Relaxed structures from a DFT study of these cases:
- the reaction Ru(tmm)(CO)2* + H2 → Ru(tmm)(CO)(H2)* + CO on amorphous Si3N4 with 4.3 NH2 and 4.3 NH per nm², carrying the product of Ru(tmm)(CO)3 → Ru(tmm)(CO)2* + CO
- H2 adsorbed on amorphous Si3N4 with 4.3 NH2 and 4.3 NH per nm², carrying the product of Ru(tmm)(CO)3 → Ru(tmm)(CO)2* + CO
- the reaction Ru(tmm)(CO)2* + H2 → Ru(tmm)(CO)2(H2) (which leaves the surface) on amorphous Si3N4 with 4.3 NH2 and 4.3 NH per nm², carrying the product of Ru(tmm)(CO)3 → Ru(tmm)(CO)2* + CO
- the reaction Ru(tmm)(CO)2* + H2 → RuH(CO)2(tmm·H)* (and then RuC6H8O2 leaves to the gas) on amorphous Si3N4 with 4.3 NH2 and 4.3 NH per nm², carrying the product of Ru(tmm)(CO)3 → Ru(tmm)(CO)2* + CO

They can include metastable forms and reference structures, such as a clean host or a free molecule. Learned potentials proposed many of the starting structures, and made any amorphous part.

A slab (C6H36N46O2RuSi31), relaxed in r2SCAN+rVV10 with the first 39 atoms held:
122
Lattice="10.7284 0 0 0.5929 10.8538 0 0 0 27.5" pbc="T T F"
H 2.188 4.547 6
H 5.754 2.33 6.18
H 10.494 4.26 6.169
H 3.997 7.335 6.398
H 6.981 8.052 6.418
H 3.483 2.948 6.589
H 6.258 10.457 6.727
H 5.228 4.858 6.786
Si 1.007 4.578 6.898
H 1.956 8.568 7.009
H 10.335 1.802 7.178
N 3.734 6.919 7.282
Si 5.192 1.868 7.478
N 3.711 2.662 7.536
N 8.811 6.255 7.483
H 2.967 10.382 7.474
N 5.474 0.144 7.553
H 8.732 0.884 7.606
H 11.187 8.916 7.608
N 0.959 6.191 7.706
Si 7.428 7.49 7.714
N 8.138 0.096 7.828
Si 4.791 5.75 7.882
Si 2.231 7.385 7.867
N 10.335 8.554 8.019
N 1.193 3.546 8.276
Si 10.277 6.88 8.401
N 3.258 10.443 8.433
Si 10.619 2.415 8.501
N 6.178 6.616 8.522
Si 6.696 0.455 8.708
N 6.376 2.136 8.84
Si 2.89 3.427 8.774
Si 9.291 9.658 8.783
Si 8.696 4.95 8.914
N 7.897 8.588 8.904
N 9.094 3.269 8.985
N 3.942 4.813 9.137
N 2.371 7.853 9.543
N 0.546 1.139 9.55
Si 2.267 0.797 9.617
Si 3.489 9.263 9.628
Si 7.494 3.03 9.839
N 9.802 5.959 9.788
N 7.276 4.744 9.894
N 3.068 2.271 10.011
N 4.982 8.626 9.991
Si 6.639 8.921 10.04
Si 6.425 6.204 10.218
N 7.102 10.534 10.338
N 9.647 10.539 10.301
Si 3.929 5.09 10.825
N 3.436 10.56 10.804
Si 10.531 0.272 10.881
Si 1.97 7.077 11.099
N 7.02 7.599 11.115
N 5.008 6.287 11.235
N 2.313 5.35 11.311
N 7.785 2.461 11.458
Si 10.029 5.753 11.453
Si 8.43 10.348 11.496
Si 3.651 2.453 11.638
N 4.64 3.791 11.607
Si 4.714 7.95 11.611
N 0.976 9.68 11.577
N 0.386 7.056 11.75
N 10.522 4.121 11.851
N 3.037 7.998 12.14
N 4.738 1.269 12.24
N 10.487 1.36 12.246
Si 9.424 2.761 12.277
N 8.974 8.87 12.324
Si 4.378 10.707 12.268
Si 1.454 4.256 12.384
Si 10.641 8.589 12.394
Si 6.447 1.769 12.542
H 5.073 4.016 12.5
N 8.724 6.04 12.522
N 2.219 2.717 12.615
Si 7.926 7.535 12.554
N 5.253 9.278 12.594
Si 2.142 9.38 12.825
N 7.381 0.381 12.889
Si 1.26 1.394 13.237
H 8.579 5.342 13.244
N 2.937 10.84 13.302
H 5.819 9.139 13.427
H 7.845 10.66 13.709
N 6.2 2.852 13.832
H 1.341 6.094 13.779
H 4.379 6.319 13.79
N 0.843 8.836 13.849
N 9.008 3.164 13.917
N 1.402 5.095 13.979
N 7.12 7.769 14.061
H 6.927 3.451 14.187
H 8.47 2.432 14.37
H 0.519 4.872 14.429
H 6.432 7.1 14.39
H 5.451 2.673 14.483
H 9.868 3.212 14.462
H 5.467 5.108 14.655
C 4.636 5.8 14.706
H 0.91 8.228 14.651
N 0.681 1.753 14.821
H 7.735 8.014 14.826
H 2.959 7.808 15.039
H 10.622 1.167 15.074
H 1.379 1.663 15.547
O 3.717 2.119 15.739
C 3.305 3.202 15.672
Ru 2.829 4.995 15.73
C 3.147 7.239 15.941
C 4.31 6.417 15.957
H 2.794 7.672 16.869
C 1.467 4.767 17.01
H 5.262 4.85 17.126
C 4.439 5.555 17.098
O 0.692 4.635 17.853
H 4.106 5.919 18.063
H 3.56 2.885 18.787
H 2.999 2.823 19.27

A slab (C6H34N46O2RuSi31), relaxed in r2SCAN+rVV10 with the first 39 atoms held:
120
Lattice="10.7284 0 0 0.5929 10.8538 0 0 0 27.5" pbc="T T F"
H 2.188 4.547 6
H 5.754 2.33 6.18
H 10.494 4.26 6.169
H 3.997 7.335 6.398
H 6.981 8.052 6.418
H 3.483 2.948 6.589
H 6.258 10.457 6.727
H 5.228 4.858 6.786
Si 1.007 4.578 6.898
H 1.956 8.568 7.009
H 10.335 1.802 7.178
N 3.734 6.919 7.282
Si 5.192 1.868 7.478
N 3.711 2.662 7.536
N 8.811 6.255 7.483
H 2.967 10.382 7.474
N 5.474 0.144 7.553
H 8.732 0.884 7.606
H 11.187 8.916 7.608
N 0.959 6.191 7.706
Si 7.428 7.49 7.714
N 8.138 0.096 7.828
Si 4.791 5.75 7.882
Si 2.231 7.385 7.867
N 10.335 8.554 8.019
N 1.193 3.546 8.276
Si 10.277 6.88 8.401
N 3.258 10.443 8.433
Si 10.619 2.415 8.501
N 6.178 6.616 8.522
Si 6.696 0.455 8.708
N 6.376 2.136 8.84
Si 2.89 3.427 8.774
Si 9.291 9.658 8.783
Si 8.696 4.95 8.914
N 7.897 8.588 8.904
N 9.094 3.269 8.985
N 3.942 4.813 9.137
N 2.371 7.853 9.543
N 0.546 1.138 9.549
Si 2.267 0.797 9.617
Si 3.489 9.263 9.628
Si 7.494 3.03 9.839
N 9.802 5.959 9.789
N 7.275 4.743 9.894
N 3.068 2.271 10.011
N 4.982 8.626 9.991
Si 6.639 8.921 10.04
Si 6.425 6.204 10.218
N 7.102 10.534 10.338
N 9.646 10.539 10.301
Si 3.929 5.09 10.825
N 3.436 10.56 10.804
Si 10.531 0.271 10.881
Si 1.97 7.077 11.099
N 7.02 7.598 11.114
N 5.008 6.287 11.235
N 2.313 5.35 11.311
N 7.786 2.461 11.458
Si 10.029 5.753 11.453
Si 8.429 10.348 11.496
Si 3.651 2.453 11.638
N 4.64 3.791 11.607
Si 4.714 7.95 11.611
N 0.976 9.68 11.576
N 0.386 7.056 11.751
N 10.523 4.121 11.851
N 3.038 7.998 12.14
N 4.739 1.268 12.24
N 10.488 1.36 12.245
Si 9.424 2.761 12.277
N 8.973 8.87 12.325
Si 4.379 10.707 12.267
Si 1.455 4.256 12.385
Si 10.641 8.589 12.393
Si 6.447 1.769 12.541
H 5.073 4.016 12.499
N 8.724 6.039 12.521
N 2.22 2.716 12.615
Si 7.926 7.535 12.553
N 5.254 9.278 12.594
Si 2.142 9.38 12.824
N 7.381 0.381 12.889
Si 1.26 1.393 13.236
H 8.579 5.342 13.244
N 2.938 10.84 13.302
H 5.817 9.139 13.429
H 7.843 10.659 13.708
N 6.2 2.853 13.832
H 1.335 6.089 13.787
H 4.382 6.303 13.796
N 0.843 8.838 13.848
N 9.008 3.163 13.917
N 1.402 5.09 13.981
N 7.12 7.767 14.061
H 6.928 3.452 14.186
H 8.468 2.43 14.368
H 0.521 4.858 14.432
H 6.433 7.097 14.39
H 5.452 2.673 14.482
H 9.868 3.207 14.462
H 5.469 5.099 14.672
C 4.637 5.79 14.717
H 0.91 8.231 14.651
N 0.68 1.751 14.82
H 7.736 8.011 14.826
H 2.957 7.797 15.031
H 10.621 1.165 15.072
H 1.378 1.661 15.546
O 3.716 2.113 15.739
C 3.305 3.197 15.68
Ru 2.827 4.99 15.737
C 3.142 7.234 15.938
C 4.305 6.413 15.963
H 2.785 7.673 16.862
C 1.462 4.76 17.014
H 5.253 4.853 17.144
C 4.431 5.558 17.109
O 0.685 4.626 17.854
H 4.095 5.928 18.07

A slab (C6H36N46O2RuSi31), relaxed in r2SCAN+rVV10 with the first 39 atoms held:
122
Lattice="10.7284 0 0 0.5929 10.8538 0 0 0 27.5" pbc="T T F"
H 2.188 4.547 6
H 5.754 2.33 6.18
H 10.494 4.26 6.169
H 3.997 7.335 6.398
H 6.981 8.052 6.418
H 3.483 2.948 6.589
H 6.258 10.457 6.727
H 5.228 4.858 6.786
Si 1.007 4.578 6.898
H 1.956 8.568 7.009
H 10.335 1.802 7.178
N 3.734 6.919 7.282
Si 5.192 1.868 7.478
N 3.711 2.662 7.536
N 8.811 6.255 7.483
H 2.967 10.382 7.474
N 5.474 0.144 7.553
H 8.732 0.884 7.606
H 11.187 8.916 7.608
N 0.959 6.191 7.706
Si 7.428 7.49 7.714
N 8.138 0.096 7.828
Si 4.791 5.75 7.882
Si 2.231 7.385 7.867
N 10.335 8.554 8.019
N 1.193 3.546 8.276
Si 10.277 6.88 8.401
N 3.258 10.443 8.433
Si 10.619 2.415 8.501
N 6.178 6.616 8.522
Si 6.696 0.455 8.708
N 6.376 2.136 8.84
Si 2.89 3.427 8.774
Si 9.291 9.658 8.783
Si 8.696 4.95 8.914
N 7.897 8.588 8.904
N 9.094 3.269 8.985
N 3.942 4.813 9.137
N 2.371 7.853 9.543
Si 2.261 0.794 9.616
N 0.539 1.138 9.561
Si 3.485 9.26 9.629
Si 7.496 3.029 9.838
N 9.804 5.958 9.787
N 7.273 4.74 9.89
N 3.077 2.261 9.997
N 4.979 8.625 9.999
Si 6.638 8.916 10.039
Si 6.424 6.199 10.216
N 7.098 10.531 10.344
N 9.639 10.526 10.314
Si 3.917 5.098 10.822
N 3.427 10.558 10.809
Si 10.521 0.27 10.893
Si 1.961 7.068 11.099
N 7.035 7.589 11.098
N 5.012 6.282 11.249
N 2.29 5.346 11.265
Si 10.04 5.741 11.45
N 7.787 2.461 11.46
Si 8.42 10.341 11.51
Si 3.652 2.447 11.622
N 4.63 3.793 11.597
Si 4.702 7.943 11.614
N 0.963 9.68 11.592
N 10.531 4.112 11.836
N 11.107 7.057 11.757
N 3.033 7.994 12.138
N 4.741 1.269 12.242
N 10.479 1.353 12.27
Si 9.434 2.773 12.278
Si 4.38 10.705 12.263
Si 1.47 4.262 12.396
Si 10.632 8.58 12.414
N 8.954 8.865 12.369
Si 6.449 1.777 12.544
H 5.08 4.024 12.477
N 8.724 6.02 12.507
Si 7.919 7.507 12.542
N 2.223 2.693 12.583
N 5.26 9.275 12.59
Si 2.141 9.372 12.82
N 7.383 0.391 12.9
Si 1.267 1.397 13.226
H 8.595 5.33 13.239
N 2.943 10.83 13.316
H 5.774 9.112 13.449
H 7.865 10.678 13.728
N 6.19 2.866 13.837
N 9.004 3.196 13.912
N 0.856 8.829 13.86
N 1.623 4.989 13.952
H 1.298 5.942 14.046
N 7.034 7.623 14.032
H 6.916 3.464 14.199
H 6.437 6.834 14.252
H 8.57 2.434 14.421
H 5.373 2.78 14.417
H 9.847 3.437 14.425
H 0.933 8.199 14.646
H 1.346 4.43 14.748
N 0.784 1.828 14.833
H 7.616 7.823 14.837
H 3.342 7.732 14.881
H 10.733 1.284 15.184
H 1.541 1.754 15.502
H 3.931 6.342 15.796
C 3.848 7.43 15.798
H 4.855 7.858 15.769
H 2.28 9.667 16.069
H 1.07 6.529 16.155
O 9.14 8.446 16.393
C 10.137 8.039 16.803
C 3.156 7.932 17.029
C 2.347 9.087 16.982
Ru 1.03 7.36 17.455
H 2.165 9.64 17.906
C 0.316 5.786 18.189
H 3.636 6.196 18.229
C 3.104 7.137 18.196
O 10.622 4.804 18.611
H 2.958 7.622 19.162

A slab (C6H36N46O2RuSi31), relaxed in r2SCAN+rVV10 with the first 39 atoms held:
122
Lattice="10.7284 0 0 0.5929 10.8538 0 0 0 27.5" pbc="T T F"
H 2.188 4.547 6
H 5.754 2.33 6.18
H 10.494 4.26 6.169
H 3.997 7.335 6.398
H 6.981 8.052 6.418
H 3.483 2.948 6.589
H 6.258 10.457 6.727
H 5.228 4.858 6.786
Si 1.007 4.578 6.898
H 1.956 8.568 7.009
H 10.335 1.802 7.178
N 3.734 6.919 7.282
Si 5.192 1.868 7.478
N 3.711 2.662 7.536
N 8.811 6.255 7.483
H 2.967 10.382 7.474
N 5.474 0.144 7.553
H 8.732 0.884 7.606
H 11.187 8.916 7.608
N 0.959 6.191 7.706
Si 7.428 7.49 7.714
N 8.138 0.096 7.828
Si 4.791 5.75 7.882
Si 2.231 7.385 7.867
N 10.335 8.554 8.019
N 1.193 3.546 8.276
Si 10.277 6.88 8.401
N 3.258 10.443 8.433
Si 10.619 2.415 8.501
N 6.178 6.616 8.522
Si 6.696 0.455 8.708
N 6.376 2.136 8.84
Si 2.89 3.427 8.774
Si 9.291 9.658 8.783
Si 8.696 4.95 8.914
N 7.897 8.588 8.904
N 9.094 3.269 8.985
N 3.942 4.813 9.137
N 2.371 7.853 9.543
N 0.546 1.138 9.549
Si 2.267 0.797 9.617
Si 3.488 9.263 9.628
Si 7.495 3.03 9.839
N 9.802 5.959 9.788
N 7.275 4.743 9.894
N 3.068 2.271 10.011
N 4.982 8.626 9.992
Si 6.638 8.921 10.04
Si 6.425 6.204 10.218
N 7.102 10.534 10.338
N 9.646 10.539 10.301
Si 3.929 5.09 10.825
N 3.436 10.56 10.804
Si 10.531 0.271 10.881
Si 1.97 7.077 11.099
N 7.021 7.598 11.114
N 5.008 6.287 11.236
N 2.313 5.35 11.309
N 7.785 2.461 11.458
Si 10.029 5.752 11.452
Si 8.429 10.348 11.496
Si 3.652 2.453 11.638
N 4.64 3.791 11.608
Si 4.713 7.95 11.612
N 0.976 9.68 11.577
N 0.386 7.056 11.75
N 10.523 4.12 11.849
N 3.037 7.997 12.141
N 4.739 1.268 12.239
N 10.488 1.36 12.246
Si 9.425 2.761 12.276
N 8.973 8.87 12.325
Si 4.378 10.707 12.268
Si 1.455 4.256 12.383
Si 10.64 8.589 12.393
Si 6.447 1.769 12.542
H 5.074 4.016 12.499
N 8.725 6.039 12.521
N 2.221 2.717 12.616
Si 7.926 7.534 12.553
N 5.254 9.278 12.595
Si 2.141 9.38 12.825
N 7.382 0.381 12.888
Si 1.26 1.394 13.237
H 8.577 5.339 13.242
N 2.937 10.84 13.302
H 5.817 9.139 13.429
H 7.846 10.659 13.709
N 6.196 2.85 13.833
H 1.347 6.097 13.771
H 4.413 6.287 13.817
N 0.842 8.836 13.849
N 9.01 3.167 13.915
N 1.401 5.099 13.974
N 7.12 7.765 14.062
H 6.92 3.45 14.195
H 8.463 2.444 14.373
H 0.512 4.883 14.417
H 6.435 7.094 14.391
H 5.442 2.673 14.477
H 9.87 3.21 14.461
H 0.91 8.227 14.65
H 5.469 5.092 14.741
N 0.68 1.754 14.82
C 4.641 5.789 14.753
H 7.739 8.006 14.826
H 2.962 7.804 14.999
H 10.621 1.17 15.075
H 1.378 1.671 15.548
C 3.289 3.22 15.704
Ru 2.804 5.011 15.744
O 3.707 2.139 15.771
C 3.127 7.258 15.92
C 4.285 6.432 15.981
H 7.808 3.624 16.807
H 2.754 7.714 16.829
H 7.251 3.142 16.905
C 1.407 4.79 16.986
C 4.382 5.595 17.143
H 5.2 4.887 17.208
O 0.597 4.653 17.795
H 4.024 5.981 18.09

A slab (C6H34N46O2RuSi31), relaxed in r2SCAN+rVV10 with the first 39 atoms held:
120
Lattice="10.7284 0 0 0.5929 10.8538 0 0 0 27.5" pbc="T T F"
H 2.188 4.547 6
H 5.754 2.33 6.18
H 10.494 4.26 6.169
H 3.997 7.335 6.398
H 6.981 8.052 6.418
H 3.483 2.948 6.589
H 6.258 10.457 6.727
H 5.228 4.858 6.786
Si 1.007 4.578 6.898
H 1.956 8.568 7.009
H 10.335 1.802 7.178
N 3.734 6.919 7.282
Si 5.192 1.868 7.478
N 3.711 2.662 7.536
N 8.811 6.255 7.483
H 2.967 10.382 7.474
N 5.474 0.144 7.553
H 8.732 0.884 7.606
H 11.187 8.916 7.608
N 0.959 6.191 7.706
Si 7.428 7.49 7.714
N 8.138 0.096 7.828
Si 4.791 5.75 7.882
Si 2.231 7.385 7.867
N 10.335 8.554 8.019
N 1.193 3.546 8.276
Si 10.277 6.88 8.401
N 3.258 10.443 8.433
Si 10.619 2.415 8.501
N 6.178 6.616 8.522
Si 6.696 0.455 8.708
N 6.376 2.136 8.84
Si 2.89 3.427 8.774
Si 9.291 9.658 8.783
Si 8.696 4.95 8.914
N 7.897 8.588 8.904
N 9.094 3.269 8.985
N 3.942 4.813 9.137
N 2.371 7.853 9.543
Si 2.266 0.796 9.617
N 0.544 1.136 9.553
Si 3.491 9.262 9.63
Si 7.495 3.031 9.836
N 9.801 5.961 9.785
N 7.276 4.743 9.893
N 3.068 2.269 10.008
N 4.983 8.624 9.994
Si 6.641 8.919 10.042
Si 6.426 6.204 10.219
N 7.104 10.533 10.342
N 9.648 10.53 10.308
Si 3.929 5.093 10.826
N 3.437 10.561 10.805
Si 10.533 0.264 10.888
Si 1.967 7.079 11.099
N 7.031 7.595 11.112
N 5.012 6.286 11.243
N 2.31 5.351 11.309
Si 10.026 5.749 11.445
N 7.787 2.46 11.455
Si 8.429 10.344 11.504
Si 3.653 2.453 11.634
N 4.64 3.791 11.601
Si 4.712 7.947 11.615
N 0.975 9.677 11.593
N 11.11 7.055 11.749
N 10.514 4.107 11.815
N 3.037 8 12.135
N 4.74 1.272 12.243
N 10.491 1.355 12.254
Si 9.425 2.756 12.269
N 8.972 8.87 12.348
Si 4.381 10.708 12.268
Si 1.439 4.248 12.362
Si 10.642 8.583 12.411
Si 6.449 1.778 12.539
H 5.085 4.008 12.49
N 8.725 6.029 12.518
N 2.22 2.719 12.606
Si 7.927 7.525 12.557
N 5.254 9.278 12.595
Si 2.148 9.375 12.836
N 7.379 0.387 12.893
Si 1.267 1.396 13.236
H 8.588 5.336 13.246
N 2.941 10.841 13.305
H 5.825 9.13 13.423
H 1.233 6.08 13.732
H 7.854 10.674 13.72
N 6.203 2.892 13.811
N 9.027 3.159 13.915
N 1.318 5.086 13.948
N 0.86 8.822 13.861
H 4.064 6.805 14.149
N 7.103 7.73 14.052
H 6.94 3.489 14.151
H 8.468 2.44 14.364
H 0.419 4.847 14.365
H 6.435 7.052 14.395
H 5.51 2.668 14.507
H 9.892 3.173 14.454
H 5.023 5.302 14.502
H 0.938 8.233 14.677
N 0.733 1.785 14.834
H 7.668 8.043 14.83
C 4.352 6.067 14.901
H 10.703 1.184 15.138
H 1.474 1.704 15.521
C 3.429 3.358 15.616
Ru 2.706 5.07 15.703
O 3.827 2.278 15.778
H 4.914 8.628 15.831
C 4.669 6.563 16.253
C 1.871 6.584 16.607
C 4.856 7.853 16.588
H 5.002 4.613 17.147
C 4.292 5.441 17.148
O 1.352 7.299 17.341
H 4.905 8.16 17.626
H 4.045 5.727 18.17

A slab (C5H36N46ORuSi31), relaxed in r2SCAN+rVV10 with the first 39 atoms held:
120
Lattice="10.7284 0 0 0.5929 10.8538 0 0 0 27.5" pbc="T T F"
H 2.188 4.547 6
H 5.754 2.33 6.18
H 10.494 4.26 6.169
H 3.997 7.335 6.398
H 6.981 8.052 6.418
H 3.483 2.948 6.589
H 6.258 10.457 6.727
H 5.228 4.858 6.786
Si 1.007 4.578 6.898
H 1.956 8.568 7.009
H 10.335 1.802 7.178
N 3.734 6.919 7.282
Si 5.192 1.868 7.478
N 3.711 2.662 7.536
N 8.811 6.255 7.483
H 2.967 10.382 7.474
N 5.474 0.144 7.553
H 8.732 0.884 7.606
H 11.187 8.916 7.608
N 0.959 6.191 7.706
Si 7.428 7.49 7.714
N 8.138 0.096 7.828
Si 4.791 5.75 7.882
Si 2.231 7.385 7.867
N 10.335 8.554 8.019
N 1.193 3.546 8.276
Si 10.277 6.88 8.401
N 3.258 10.443 8.433
Si 10.619 2.415 8.501
N 6.178 6.616 8.522
Si 6.696 0.455 8.708
N 6.376 2.136 8.84
Si 2.89 3.427 8.774
Si 9.291 9.658 8.783
Si 8.696 4.95 8.914
N 7.897 8.588 8.904
N 9.094 3.269 8.985
N 3.942 4.813 9.137
N 2.371 7.853 9.543
N 0.545 1.138 9.55
Si 2.267 0.797 9.617
Si 3.488 9.263 9.628
Si 7.495 3.03 9.839
N 9.803 5.958 9.789
N 7.276 4.743 9.894
N 3.067 2.271 10.011
N 4.982 8.627 9.991
Si 6.639 8.921 10.039
Si 6.425 6.204 10.217
N 7.102 10.534 10.338
N 9.646 10.537 10.303
Si 3.929 5.091 10.825
N 3.435 10.56 10.804
Si 10.53 0.271 10.882
Si 1.97 7.077 11.099
N 7.023 7.597 11.112
N 5.008 6.288 11.234
N 2.314 5.352 11.314
N 7.786 2.462 11.459
Si 10.031 5.752 11.453
Si 8.428 10.347 11.498
Si 3.652 2.454 11.638
N 4.641 3.791 11.606
Si 4.713 7.95 11.611
N 0.974 9.68 11.58
N 0.386 7.057 11.75
N 10.525 4.122 11.855
N 3.037 7.999 12.139
N 4.739 1.269 12.238
N 10.489 1.36 12.247
Si 9.426 2.761 12.278
N 8.971 8.869 12.331
Si 4.378 10.708 12.267
Si 1.457 4.258 12.391
Si 10.639 8.588 12.396
Si 6.446 1.771 12.543
H 5.074 4.014 12.498
N 8.726 6.039 12.522
N 2.221 2.717 12.614
Si 7.923 7.532 12.553
N 5.256 9.279 12.592
Si 2.142 9.38 12.826
N 7.381 0.382 12.89
Si 1.263 1.395 13.236
H 8.576 5.338 13.24
N 2.937 10.839 13.301
H 5.805 9.138 13.434
H 7.84 10.659 13.708
N 6.197 2.854 13.834
H 1.368 6.094 13.789
H 4.243 6.325 13.755
N 9.011 3.16 13.921
N 0.844 8.834 13.851
N 1.407 5.095 13.988
N 7.104 7.749 14.057
H 6.924 3.452 14.191
H 8.466 2.427 14.364
H 0.512 4.888 14.422
H 6.405 7.082 14.364
H 5.447 2.671 14.483
H 9.877 3.185 14.46
H 5.393 5.119 14.535
C 4.552 5.793 14.647
H 0.917 8.217 14.646
N 0.686 1.755 14.821
H 7.712 7.971 14.834
H 10.652 1.14 15.087
H 2.937 7.843 15.099
H 1.4 1.693 15.535
O 3.737 2.125 15.701
C 3.309 3.21 15.667
Ru 2.855 4.988 15.734
C 4.315 6.423 15.921
C 3.16 7.249 15.976
H 1.363 4.79 16.6
H 2.852 7.662 16.929
H 5.353 4.85 17.002
C 4.524 5.547 17.037
H 2.03 4.79 17.203
H 4.252 5.895 18.027

A slab (C5H36N46ORuSi31), relaxed in r2SCAN+rVV10 with the first 39 atoms held:
120
Lattice="10.7284 0 0 0.5929 10.8538 0 0 0 27.5" pbc="T T F"
H 2.188 4.547 6
H 5.754 2.33 6.18
H 10.494 4.26 6.169
H 3.997 7.335 6.398
H 6.981 8.052 6.418
H 3.483 2.948 6.589
H 6.258 10.457 6.727
H 5.228 4.858 6.786
Si 1.007 4.578 6.898
H 1.956 8.568 7.009
H 10.335 1.802 7.178
N 3.734 6.919 7.282
Si 5.192 1.868 7.478
N 3.711 2.662 7.536
N 8.811 6.255 7.483
H 2.967 10.382 7.474
N 5.474 0.144 7.553
H 8.732 0.884 7.606
H 11.187 8.916 7.608
N 0.959 6.191 7.706
Si 7.428 7.49 7.714
N 8.138 0.096 7.828
Si 4.791 5.75 7.882
Si 2.231 7.385 7.867
N 10.335 8.554 8.019
N 1.193 3.546 8.276
Si 10.277 6.88 8.401
N 3.258 10.443 8.433
Si 10.619 2.415 8.501
N 6.178 6.616 8.522
Si 6.696 0.455 8.708
N 6.376 2.136 8.84
Si 2.89 3.427 8.774
Si 9.291 9.658 8.783
Si 8.696 4.95 8.914
N 7.897 8.588 8.904
N 9.094 3.269 8.985
N 3.942 4.813 9.137
N 2.371 7.853 9.543
N 0.545 1.138 9.55
Si 2.267 0.797 9.617
Si 3.488 9.263 9.628
Si 7.495 3.03 9.839
N 9.803 5.958 9.789
N 7.276 4.743 9.894
N 3.068 2.271 10.01
N 4.982 8.627 9.991
Si 6.639 8.921 10.039
Si 6.425 6.204 10.217
N 7.102 10.534 10.338
N 9.646 10.537 10.303
Si 3.929 5.091 10.825
N 3.435 10.56 10.804
Si 10.53 0.271 10.882
Si 1.97 7.077 11.099
N 7.022 7.597 11.112
N 5.008 6.288 11.233
N 2.314 5.352 11.314
N 7.786 2.462 11.459
Si 10.031 5.752 11.453
Si 8.428 10.347 11.498
Si 3.652 2.454 11.638
N 4.641 3.791 11.606
Si 4.713 7.95 11.611
N 0.974 9.68 11.58
N 0.386 7.057 11.75
N 10.525 4.122 11.855
N 3.037 7.999 12.139
N 4.739 1.269 12.238
N 10.489 1.36 12.247
Si 9.426 2.761 12.278
N 8.971 8.869 12.331
Si 4.378 10.708 12.267
Si 1.458 4.258 12.391
Si 10.64 8.588 12.396
Si 6.446 1.77 12.543
H 5.074 4.015 12.499
N 8.726 6.039 12.522
N 2.221 2.717 12.614
Si 7.923 7.532 12.553
N 5.255 9.279 12.592
Si 2.142 9.38 12.825
N 7.381 0.382 12.889
Si 1.263 1.395 13.236
H 8.577 5.339 13.241
N 2.937 10.84 13.302
H 5.806 9.137 13.434
H 7.841 10.66 13.708
N 6.197 2.851 13.836
H 1.359 6.094 13.789
H 4.258 6.316 13.752
N 9.011 3.16 13.921
N 0.844 8.834 13.851
N 1.407 5.094 13.988
N 7.106 7.75 14.057
H 6.922 3.45 14.194
H 8.466 2.426 14.364
H 0.515 4.88 14.424
H 6.413 7.08 14.371
H 5.445 2.669 14.482
H 9.876 3.185 14.461
H 5.398 5.111 14.547
H 0.918 8.217 14.646
C 4.56 5.789 14.65
N 0.687 1.756 14.821
H 7.714 7.985 14.831
H 10.654 1.143 15.088
H 2.95 7.846 15.08
H 1.402 1.694 15.534
O 3.733 2.132 15.71
C 3.307 3.217 15.674
Ru 2.856 4.997 15.734
C 4.32 6.428 15.919
C 3.168 7.258 15.963
H 1.362 4.809 16.599
H 2.857 7.679 16.912
H 5.348 4.859 17.015
C 4.52 5.559 17.041
H 2.025 4.808 17.204
H 4.244 5.913 18.027
